Relaxed structures: HgZn2PAs

In HgZn2PAs, every As atom was replaced by Sb or Bi. Each began in the structure of HgZn2PAs, and the atoms and the lattice relaxed within its symmetry.

HgZn2PAs (P4mm), unstable to distortion according to a learned potential, relaxed in PBE+D3(BJ) (GPAW) (doubtful):
{"group": "P4mm", "cell": {"a": 3.959, "c": 6.648}, "sites": [["As", "1b", 0.5, 0.5, 0.3571], ["Hg", "1b", 0.5, 0.5, 0.9658], ["P", "1a", 0, 0, 0.8204], ["Zn", "2c", 0, 0.5, 0.5785]]}

HgZn2PSb (P4mm), held on the lattice of HgZn2PAs, relaxed in PBE+D3(BJ) (GPAW) (doubtful):
{"group": "P4mm", "cell": {"a": 3.959, "c": 6.651}, "sites": [["Hg", "1b", 0.5, 0.5, 0.934], ["P", "1a", 0, 0, 0.834], ["Sb", "1b", 0.5, 0.5, 0.3378], ["Zn", "2c", 0, 0.5, 0.5972]]}
